Relaxed structures from a DFT study of interstitial H near the interface of Si3N4 on Si(001)

They can include metastable forms and reference structures, such as a clean host or a free molecule. Learned potentials proposed many of the starting structures, and made any amorphous part.

A periodic cell (H19N72Si163, charge -1), relaxed in r2SCAN:
254
Lattice="11.5491 0 0 0 11.5491 0 0.5542 0.4135 28.1478" pbc="T T T"
N 6.864 3.532 0.027
Si 6.566 8.949 0.041
N 11.405 5.027 0.09
N 6.563 10.637 0.121
H 0.116 5.989 0.275
N 4.041 3.935 0.464
N 4.162 0.223 0.57
Si 9.718 0.458 0.795
Si 9.926 4.56 0.979
Si 9.721 8.469 0.97
Si 2.483 3.461 1.144
Si 5.644 3.8 1.213
Si 2.554 11.52 1.236
Si 2.817 7.727 1.322
Si 5.651 11.415 1.41
Si 5.212 7.834 1.541
Si 9.969 2.371 2.215
Si 2.128 5.668 2.342
Si 9.771 6.392 2.375
Si 5.886 5.811 2.507
Si 9.633 10.207 2.481
Si 5.994 1.92 2.575
Si 2.168 9.639 2.573
Si 2.27 1.808 2.702
Si 5.717 9.678 2.925
Si 8.036 2.169 3.721
Si 0.187 6.062 3.7
Si 0.204 2.155 3.784
Si 7.874 6.056 3.771
Si 0.104 9.888 3.763
Si 3.968 5.777 3.888
Si 7.824 9.853 3.948
Si 4.148 1.936 4.054
Si 3.843 9.738 4.218
Si 0.184 4.114 5.109
Si 7.928 4.084 5.116
Si 0.17 7.933 5.141
Si 0.17 0.23 5.186
Si 7.89 0.276 5.218
Si 7.851 7.893 5.24
Si 4.047 3.933 5.302
Si 3.95 7.706 5.32
Si 4.006 0.127 5.49
Si 9.828 4.066 6.514
Si 9.809 7.869 6.548
Si 9.81 0.187 6.58
Si 2.063 4.039 6.566
Si 6.02 4.038 6.563
Si 5.931 7.846 6.603
Si 2.022 7.855 6.616
Si 2.014 0.212 6.685
Si 6.012 0.195 6.683
Si 9.811 2.149 7.902
Si 9.813 5.959 7.93
Si 9.807 9.788 7.934
Si 2.039 2.16 7.988
Si 5.975 2.154 7.983
Si 2.055 5.94 7.963
Si 5.967 5.939 7.963
Si 2.068 9.78 7.975
Si 5.971 9.767 7.975
Si 4.007 2.169 9.303
Si 7.916 2.15 9.308
Si 11.678 2.151 9.339
Si 11.707 5.941 9.335
Si 4.008 5.966 9.294
Si 7.891 5.956 9.31
Si 4.019 9.792 9.309
Si 7.894 9.758 9.327
Si 11.709 9.764 9.341
Si 4.016 0.2 10.607
Si 7.887 0.192 10.608
Si 11.718 0.185 10.632
Si 3.997 4.082 10.695
Si 7.887 4.063 10.7
Si 11.705 4.058 10.725
Si 7.884 7.842 10.719
Si 11.719 7.84 10.729
Si 4.016 7.865 10.699
Si 5.949 0.244 11.94
Si 2.104 0.224 11.975
Si 5.935 4.098 12.03
Si 9.798 11.679 11.971
Si 2.085 4.093 12.083
Si 9.796 4.076 12.089
Si 9.798 7.792 12.105
Si 2.1 7.876 12.102
Si 5.942 7.879 12.076
Si 9.806 2.066 13.274
Si 5.878 2.151 13.324
Si 2.09 9.875 13.346
Si 5.96 9.892 13.293
Si 2.147 2.128 13.362
Si 9.796 9.763 13.358
Si 2.091 5.972 13.533
Si 5.931 5.962 13.485
Si 9.803 5.924 13.598
H 4.03 4.215 14.05
Si 7.852 2.021 14.532
Si 11.73 2.023 14.599
Si 4.048 9.985 14.627
Si 7.859 9.742 14.677
Si 11.712 9.778 14.715
Si 4.023 2.249 14.809
Si 4.027 5.61 14.864
Si 7.807 5.858 14.908
Si 11.767 5.935 14.981
Si 4.11 8.101 15.931
Si 7.846 11.72 15.928
Si 11.648 11.721 16.026
Si 4.014 0.289 16.11
Si 7.853 3.746 16.078
Si 11.741 3.793 16.103
Si 7.751 7.87 16.148
Si 11.854 7.98 16.253
Si 3.993 3.735 16.662
H 9.61 9.781 17.146
Si 9.685 0.681 17.282
Si 9.801 3.162 17.272
Si 9.737 8.289 17.296
Si 5.859 8.528 17.442
Si 2.406 8.676 17.384
Si 6.018 11.687 17.391
Si 2.002 11.771 17.406
Si 6.167 3.189 17.663
Si 1.825 3.277 17.759
N 6.069 10.121 18.181
N 2.118 10.235 18.272
N 6.31 1.522 18.472
N 1.607 1.612 18.499
N 2.783 7.436 18.566
H 6.395 6.683 18.801
N 5.663 7.386 18.752
N 9.814 3.993 18.876
H 11.591 7.176 18.908
H 6.824 10.072 18.875
N 6.665 4.322 18.954
N 1.346 4.51 18.955
N 4.032 5.1 19.448
Si 4.192 6.833 19.41
N 11.131 9.884 19.445
Si 9.924 11.148 19.398
Si 1.364 7.334 19.541
Si 9.824 8.702 19.603
Si 8.239 4.058 19.674
Si 11.34 4.238 19.761
Si 1.246 10.14 19.791
Si 0.768 1.348 20.059
N 8.746 10.064 20.117
Si 6.434 1.672 20.219
Si 5.384 4.294 20.188
N 10.656 0.849 20.257
Si 2.481 4.894 20.264
H 10.036 1.634 20.422
N 7.838 2.61 20.625
N 1.629 8.729 20.566
N 5.12 2.696 20.702
N 0.497 2.908 20.663
N 1.752 6.33 20.822
N 1.586 11.523 20.823
H 4.006 10.232 20.877
N 9.308 7.753 20.989
H 6.144 8.674 21.019
N 8.402 5.042 21.091
N 4.166 7.169 21.195
N 10.962 5.06 21.275
N 6.004 0.554 21.514
Si 2.586 7.719 21.533
H 6.526 5.786 21.607
Si 8.358 9.209 21.593
N 5.792 5.091 21.673
Si 9.606 6.143 21.681
N 6.63 9.208 21.74
N 3.097 4.369 21.817
N 3.996 10.388 21.887
Si 11.255 3.48 22.046
Si 8.305 3.584 21.998
Si 4.894 1.788 22.153
Si 4.295 5.699 22.211
Si 2.658 11.466 22.227
Si 5.71 10.564 22.289
N 3.18 1.567 22.366
N 9.791 2.776 22.393
H 11.603 8.739 22.46
Si 2.512 3.1 22.833
H 11.034 11.564 22.798
N 11.317 7.969 23.055
N 2.421 8.073 23.122
N 0.828 3.034 23.22
N 8.972 9.534 23.23
N 9.297 6.411 23.419
N 7.995 3.803 23.714
N 5.448 2.028 23.816
Si 9.825 8.08 23.826
N 2.109 10.834 23.812
N 10.901 11.519 23.809
N 8.229 0.938 23.858
Si 9.11 2.41 23.908
N 4.225 5.941 23.919
Si 1.113 7.426 23.936
N 6.06 10.814 24.003
N 1.364 5.783 24.092
H 4.445 7.918 24.24
Si 9.237 11.074 24.174
Si 2.678 9.242 24.319
Si 6.594 0.875 24.439
N 3.088 3.522 24.376
H 0.599 5.267 24.516
Si 8.398 5.322 24.477
Si 2.832 5.196 24.743
N 4.31 8.815 24.698
Si 11.988 2.737 24.84
Si 0.808 11.534 24.772
N 7.049 6.295 24.887
Si 5.501 5.634 25.017
N 10.281 2.502 25.079
Si 4.474 2.79 25.066
N 1.414 8.427 25.333
Si 5.566 9.764 25.286
N 1.299 1.48 25.534
N 10.105 8.391 25.554
N 5.245 4.133 25.792
N 11.951 4.079 25.902
N 8.819 10.832 25.854
N 9.121 4.882 26.012
N 11.895 10.71 26.146
N 6.584 1.003 26.185
N 3.932 1.726 26.312
Si 10.311 3.719 26.252
N 6.99 8.835 26.282
Si 11.671 9.031 26.263
Si 6.774 7.071 26.443
Si 8.828 9.22 26.352
N 2.819 5.334 26.485
N 4.758 10.573 26.523
N 5.199 6.514 26.57
Si 2.313 1.713 26.937
Si 5.044 0.629 26.998
H 4.043 10.034 26.993
Si 8.01 11.934 27.027
Si 4.447 5.058 27.069
Si 1.421 4.572 27.157
H 10.268 3.259 27.638
Si 8.59 5.083 27.68
N 7.797 6.582 27.689
Si 12.004 11.075 27.824
N 9.041 1.327 27.896
N 2.063 3.178 27.936
H 2.991 8.325 28.039
N 11.609 9.245 28.03
N 2.045 11.88 27.993
H 7.756 2.977 28.119
H 8.39 7.312 28.074
N 8.848 8.999 28.063

A periodic cell (H19N72Si163, charge -1), relaxed in r2SCAN:
254
Lattice="11.5491 0 0 0 11.5491 0 0.5542 0.4135 28.1478" pbc="T T T"
N 6.864 3.53 0.027
Si 6.567 8.948 0.042
N 11.403 5.028 0.087
N 6.561 10.637 0.119
H 0.12 5.986 0.282
N 4.041 3.934 0.462
N 4.161 0.222 0.569
Si 9.718 0.457 0.798
Si 9.926 4.557 0.978
Si 9.723 8.467 0.97
Si 2.483 3.461 1.144
Si 5.644 3.798 1.214
Si 2.552 11.519 1.236
Si 2.816 7.725 1.325
Si 5.65 11.414 1.411
Si 5.212 7.832 1.541
Si 9.969 2.369 2.218
Si 2.128 5.665 2.345
Si 9.771 6.389 2.375
Si 5.886 5.807 2.509
Si 9.634 10.204 2.481
Si 5.993 1.917 2.577
Si 2.166 9.638 2.575
Si 2.268 1.806 2.703
Si 5.718 9.676 2.925
Si 8.036 2.163 3.725
Si 0.186 6.055 3.703
Si 0.202 2.147 3.79
Si 7.875 6.049 3.772
Si 0.102 9.883 3.768
Si 3.968 5.771 3.89
Si 7.826 9.846 3.948
Si 4.146 1.929 4.056
Si 3.842 9.733 4.219
Si 0.183 4.108 5.113
Si 7.929 4.078 5.12
Si 0.168 7.925 5.145
Si 0.166 0.223 5.197
Si 7.892 0.267 5.221
Si 7.853 7.886 5.24
Si 4.046 3.926 5.304
Si 3.949 7.7 5.321
Si 4.004 0.12 5.494
Si 9.828 4.059 6.522
Si 9.805 0.175 6.597
Si 2.062 4.031 6.569
Si 6.019 4.032 6.565
Si 2.021 7.846 6.619
Si 5.932 7.838 6.6
Si 9.808 7.859 6.554
Si 2.013 0.198 6.693
Si 6.014 0.182 6.681
Si 9.808 2.145 7.914
Si 9.814 5.952 7.942
Si 5.978 2.141 7.978
Si 2.038 2.15 7.989
Si 2.053 5.931 7.968
Si 5.965 5.934 7.963
Si 2.066 9.765 7.984
Si 5.967 9.756 7.975
Si 9.809 9.768 7.951
Si 4.012 2.147 9.293
Si 11.679 2.14 9.347
Si 7.908 2.153 9.32
Si 11.71 5.944 9.346
Si 4.009 5.969 9.293
Si 7.886 5.951 9.315
Si 7.884 9.741 9.332
Si 4.02 9.761 9.315
Si 11.713 9.728 9.361
Si 4.009 0.177 10.596
Si 7.89 0.183 10.601
Si 11.719 0.164 10.626
Si 4.001 4.068 10.665
Si 7.878 4.071 10.723
Si 11.709 4.055 10.726
Si 3.972 7.846 10.727
Si 7.871 7.827 10.737
Si 0.22 7.815 10.776
Si 5.948 0.224 11.918
Si 2.101 11.722 11.97
Si 9.798 11.672 11.965
Si 2.108 4.031 12.053
Si 5.907 4.092 12.05
Si 9.801 4.076 12.095
Si 5.91 7.834 12.086
Si 9.804 7.789 12.093
Si 2.122 7.696 12.213
Si 2.149 2.079 13.34
Si 5.884 2.124 13.313
Si 9.808 2.058 13.268
Si 2.075 9.797 13.297
Si 5.97 9.871 13.274
Si 9.796 9.757 13.352
Si 5.885 5.934 13.562
Si 9.796 5.936 13.591
Si 2.141 5.583 13.847
Si 7.855 2.023 14.528
Si 11.731 2.034 14.59
Si 4.032 10.03 14.559
H 2.149 4.228 14.741
Si 7.859 9.74 14.671
Si 11.718 9.79 14.701
Si 4.027 2.197 14.785
Si 7.812 5.845 14.913
Si 11.7 5.949 15.033
Si 4.081 5.956 15.16
Si 7.848 11.719 15.921
Si 4.141 8.246 15.976
Si 11.64 11.732 16.014
Si 4.017 0.283 16.119
Si 7.87 3.742 16.08
Si 11.715 3.8 16.096
Si 7.769 7.867 16.143
Si 11.825 8.006 16.248
Si 4.011 3.811 16.558
H 9.572 9.806 17.168
Si 9.679 0.678 17.285
Si 9.802 3.145 17.282
Si 9.732 8.317 17.309
Si 2.362 8.684 17.391
Si 6.031 11.701 17.389
Si 1.992 11.79 17.395
Si 5.915 8.543 17.473
Si 6.165 3.219 17.639
Si 1.811 3.312 17.719
N 6.089 10.14 18.198
N 2.112 10.251 18.262
N 6.291 1.547 18.459
N 1.63 1.639 18.485
N 2.777 7.44 18.552
N 5.667 7.38 18.747
H 6.379 6.655 18.779
N 9.813 3.994 18.879
N 6.661 4.337 18.946
N 1.347 4.528 18.942
H 11.587 7.183 18.905
H 6.837 10.109 18.902
N 4.03 5.106 19.442
Si 4.188 6.838 19.405
N 11.132 9.891 19.45
Si 9.928 11.157 19.399
Si 1.361 7.335 19.539
Si 9.823 8.713 19.614
Si 8.237 4.066 19.667
Si 11.341 4.248 19.753
Si 1.247 10.151 19.79
Si 0.787 1.367 20.043
N 8.751 10.078 20.13
N 10.673 0.868 20.233
Si 6.427 1.685 20.209
Si 5.383 4.304 20.184
Si 2.48 4.897 20.259
H 10.053 1.656 20.388
N 7.834 2.618 20.615
N 1.635 8.736 20.555
N 5.117 2.707 20.699
N 0.512 2.924 20.656
N 1.754 6.335 20.82
N 1.595 11.536 20.812
H 4.008 10.245 20.872
N 9.304 7.76 20.992
H 6.139 8.668 21.033
N 8.401 5.048 21.087
N 4.166 7.177 21.187
N 10.962 5.068 21.27
N 6.002 0.562 21.504
Si 2.587 7.727 21.528
H 6.527 5.794 21.604
Si 8.357 9.215 21.6
N 5.791 5.101 21.669
Si 9.604 6.147 21.68
N 6.629 9.215 21.741
N 3.098 4.377 21.813
N 3.997 10.395 21.883
Si 11.258 3.486 22.039
Si 8.307 3.587 21.99
Si 4.896 1.796 22.15
Si 4.294 5.706 22.208
Si 2.66 11.474 22.224
Si 5.71 10.573 22.286
N 3.182 1.575 22.362
N 9.793 2.777 22.382
H 11.602 8.752 22.469
Si 2.513 3.107 22.83
H 11.032 11.571 22.797
N 11.317 7.973 23.052
N 2.421 8.079 23.117
N 0.829 3.04 23.215
N 8.971 9.537 23.235
N 9.299 6.413 23.419
N 7.998 3.804 23.706
N 5.45 2.033 23.813
Si 9.826 8.082 23.828
N 2.109 10.839 23.806
N 10.901 11.521 23.807
N 8.231 0.941 23.855
Si 9.114 2.412 23.9
N 4.226 5.946 23.916
Si 1.114 7.431 23.933
N 6.06 10.822 24
N 1.364 5.788 24.09
H 4.446 7.921 24.237
Si 9.237 11.077 24.175
Si 2.679 9.248 24.316
Si 6.596 0.88 24.439
N 3.089 3.527 24.372
H 0.6 5.273 24.517
Si 8.398 5.322 24.475
Si 2.832 5.201 24.742
N 4.312 8.82 24.692
Si 11.992 2.742 24.836
Si 0.809 11.538 24.77
N 7.049 6.297 24.884
Si 5.501 5.637 25.015
N 10.284 2.506 25.071
Si 4.474 2.793 25.064
N 1.416 8.432 25.329
Si 5.568 9.768 25.283
N 1.301 1.484 25.53
N 10.107 8.393 25.554
N 5.245 4.136 25.79
N 11.952 4.082 25.9
N 8.819 10.834 25.854
N 9.12 4.881 26.009
N 11.896 10.713 26.144
N 6.585 1.006 26.184
Si 10.312 3.719 26.248
N 3.933 1.728 26.31
N 6.992 8.837 26.279
Si 11.672 9.035 26.261
Si 6.776 7.073 26.441
Si 8.828 9.222 26.353
N 2.82 5.336 26.484
N 4.757 10.577 26.518
N 5.2 6.516 26.568
Si 2.314 1.715 26.936
Si 5.044 0.632 26.997
H 4.049 10.034 26.994
Si 8.009 11.935 27.028
Si 4.447 5.06 27.069
Si 1.422 4.574 27.156
H 10.267 3.252 27.631
Si 8.59 5.081 27.679
N 7.799 6.581 27.686
Si 12.004 11.076 27.822
N 9.041 1.327 27.897
N 2.063 3.18 27.934
H 2.99 8.32 28.041
N 11.61 9.247 28.027
N 2.045 11.881 27.99
H 7.758 2.976 28.121
H 8.39 7.31 28.073
N 8.849 9 28.063

A periodic cell (H19N72Si163, charge -1), relaxed in r2SCAN:
254
Lattice="11.5491 0 0 0 11.5491 0 0.5542 0.4135 28.1478" pbc="T T T"
N 6.865 3.53 0.026
Si 6.566 8.949 0.04
N 11.403 5.027 0.088
N 6.561 10.637 0.12
H 0.117 5.987 0.279
N 4.041 3.933 0.463
N 4.162 0.223 0.57
Si 9.717 0.458 0.797
Si 9.925 4.558 0.978
Si 9.721 8.468 0.97
Si 2.483 3.459 1.144
Si 5.644 3.798 1.213
Si 2.553 11.519 1.236
Si 2.819 7.725 1.324
Si 5.65 11.414 1.41
Si 5.214 7.833 1.542
Si 9.969 2.369 2.218
Si 2.129 5.664 2.342
Si 9.771 6.39 2.374
Si 5.887 5.808 2.506
Si 9.634 10.205 2.482
Si 5.994 1.917 2.576
Si 2.169 9.638 2.574
Si 2.27 1.805 2.703
Si 5.718 9.678 2.926
Si 8.036 2.164 3.725
Si 0.188 6.056 3.699
Si 0.204 2.149 3.788
Si 7.874 6.05 3.77
Si 0.104 9.885 3.765
Si 3.969 5.772 3.888
Si 7.825 9.85 3.95
Si 4.148 1.931 4.056
Si 3.844 9.735 4.22
Si 0.185 4.11 5.111
Si 7.929 4.08 5.118
Si 0.172 7.926 5.138
Si 0.17 0.225 5.192
Si 7.893 0.271 5.225
Si 7.851 7.888 5.238
Si 4.048 3.928 5.304
Si 3.951 7.701 5.319
Si 4.007 0.123 5.494
Si 9.829 4.061 6.517
Si 9.811 7.86 6.542
Si 9.811 0.181 6.593
Si 2.064 4.033 6.568
Si 6.02 4.033 6.566
Si 2.023 7.847 6.616
Si 5.931 7.837 6.602
Si 2.015 0.204 6.69
Si 6.013 0.187 6.688
Si 9.812 2.15 7.912
Si 9.814 5.957 7.93
Si 9.808 9.768 7.936
Si 5.976 2.148 7.986
Si 2.04 2.154 7.991
Si 2.056 5.934 7.966
Si 5.967 5.933 7.967
Si 2.07 9.769 7.977
Si 5.972 9.756 7.976
Si 4.008 2.159 9.305
Si 7.914 2.152 9.315
Si 11.682 2.155 9.348
Si 11.706 5.938 9.336
Si 4.009 5.953 9.299
Si 7.894 5.952 9.311
Si 7.895 9.739 9.327
Si 11.71 9.747 9.342
Si 4.02 9.775 9.311
Si 4.018 0.185 10.603
Si 7.897 0.178 10.592
Si 11.711 0.174 10.618
Si 3.998 4.069 10.701
Si 7.881 4.071 10.711
Si 11.716 4.068 10.738
Si 4.016 7.849 10.708
Si 7.876 7.827 10.735
Si 11.727 7.827 10.743
Si 5.965 0.211 11.916
Si 2.091 0.196 11.954
Si 5.926 4.083 12.047
Si 9.798 11.672 11.967
Si 2.1 4.081 12.103
Si 9.797 4.069 12.089
Si 2.111 7.845 12.125
Si 5.928 7.841 12.103
Si 9.798 7.784 12.109
Si 2.116 2.091 13.333
Si 5.908 2.108 13.29
Si 9.806 2.058 13.274
Si 2.088 9.863 13.342
Si 5.963 9.876 13.289
Si 9.797 9.758 13.357
Si 5.884 5.924 13.543
Si 2.135 5.944 13.587
Si 9.802 5.915 13.597
H 4.022 3.937 13.895
Si 7.856 2.01 14.527
Si 11.724 2.012 14.595
Si 4.047 10.076 14.608
Si 4.02 2.478 14.67
Si 7.86 9.744 14.677
Si 11.712 9.782 14.715
Si 7.804 5.848 14.915
Si 11.767 5.927 14.985
Si 4.027 5.893 15.068
Si 4.117 8.216 15.945
Si 7.839 11.718 15.934
Si 11.651 11.721 16.033
Si 4.015 0.409 16.073
Si 7.854 3.737 16.075
Si 11.735 3.786 16.099
Si 7.763 7.868 16.146
Si 11.847 7.979 16.248
Si 3.991 3.786 16.647
H 9.61 9.787 17.143
Si 9.682 0.678 17.282
Si 9.799 3.156 17.273
Si 9.739 8.296 17.301
Si 2.38 8.687 17.392
Si 5.992 11.701 17.377
Si 2.023 11.789 17.394
Si 5.887 8.538 17.454
Si 6.162 3.203 17.657
Si 1.824 3.295 17.752
N 6.059 10.134 18.181
N 2.122 10.247 18.267
N 6.295 1.536 18.466
N 1.619 1.628 18.493
N 2.778 7.441 18.558
N 5.662 7.385 18.745
H 6.382 6.668 18.784
N 9.813 3.996 18.873
H 11.588 7.183 18.91
H 6.811 10.1 18.88
N 6.662 4.333 18.951
N 1.342 4.524 18.951
N 4.029 5.109 19.45
Si 4.188 6.841 19.408
N 11.134 9.889 19.443
Si 9.928 11.154 19.396
Si 1.362 7.339 19.543
Si 9.827 8.709 19.607
Si 8.237 4.063 19.67
Si 11.338 4.245 19.758
Si 1.249 10.149 19.787
Si 0.777 1.359 20.05
N 8.751 10.07 20.121
N 10.665 0.858 20.246
Si 6.429 1.68 20.212
Si 5.383 4.303 20.188
Si 2.478 4.9 20.264
H 10.044 1.643 20.408
N 7.836 2.615 20.618
N 1.633 8.737 20.561
N 5.12 2.705 20.703
N 0.503 2.917 20.659
N 1.753 6.338 20.823
N 1.591 11.532 20.815
H 4.007 10.242 20.873
N 9.307 7.758 20.989
H 6.144 8.677 21.019
N 8.402 5.045 21.088
N 4.167 7.178 21.192
N 10.961 5.065 21.273
N 6.002 0.559 21.508
Si 2.587 7.728 21.531
H 6.525 5.796 21.606
Si 8.358 9.213 21.594
N 5.792 5.101 21.672
Si 9.604 6.146 21.68
N 6.631 9.214 21.737
N 3.096 4.376 21.816
N 3.996 10.393 21.884
Si 11.255 3.484 22.043
Si 8.306 3.586 21.993
Si 4.895 1.794 22.151
Si 4.293 5.706 22.209
Si 2.659 11.472 22.225
Si 5.71 10.569 22.286
N 3.18 1.573 22.364
N 9.791 2.777 22.387
H 11.602 8.746 22.464
Si 2.512 3.105 22.832
H 11.033 11.568 22.797
N 11.317 7.972 23.054
N 2.421 8.077 23.12
N 0.828 3.038 23.217
N 8.971 9.536 23.231
N 9.296 6.414 23.418
N 7.996 3.804 23.709
N 5.449 2.031 23.815
Si 9.825 8.082 23.826
N 2.108 10.837 23.809
N 10.9 11.521 23.808
N 8.23 0.94 23.857
Si 9.111 2.411 23.903
N 4.224 5.945 23.918
Si 1.113 7.429 23.934
N 6.06 10.818 24
N 1.363 5.786 24.093
H 4.444 7.92 24.239
Si 9.236 11.076 24.174
Si 2.677 9.246 24.318
Si 6.594 0.878 24.439
N 3.087 3.525 24.374
H 0.598 5.271 24.519
Si 8.397 5.323 24.475
Si 2.831 5.199 24.743
N 4.31 8.818 24.696
Si 11.99 2.739 24.838
Si 0.807 11.536 24.771
N 7.048 6.296 24.886
Si 5.5 5.636 25.017
N 10.282 2.505 25.074
Si 4.473 2.792 25.065
N 1.415 8.43 25.332
Si 5.566 9.767 25.284
N 1.299 1.482 25.533
N 10.105 8.392 25.554
N 5.245 4.134 25.791
N 11.951 4.08 25.902
N 8.818 10.833 25.853
N 9.12 4.882 26.01
N 11.894 10.712 26.145
N 6.584 1.005 26.185
Si 10.311 3.719 26.249
N 3.932 1.727 26.311
N 6.99 8.836 26.28
Si 11.671 9.033 26.262
Si 6.774 7.072 26.442
Si 8.827 9.221 26.352
N 2.818 5.335 26.485
N 4.758 10.575 26.52
N 5.199 6.515 26.57
Si 2.313 1.714 26.937
Si 5.044 0.631 26.997
H 4.046 10.034 26.993
Si 8.009 11.935 27.027
Si 4.446 5.059 27.069
Si 1.421 4.572 27.157
H 10.264 3.254 27.633
Si 8.59 5.081 27.679
N 7.797 6.581 27.688
Si 12.003 11.075 27.823
N 9.041 1.326 27.896
N 2.062 3.178 27.935
H 2.991 8.323 28.041
N 11.609 9.246 28.029
N 2.044 11.88 27.992
H 7.758 2.975 28.119
H 8.389 7.31 28.075
N 8.848 8.999 28.063
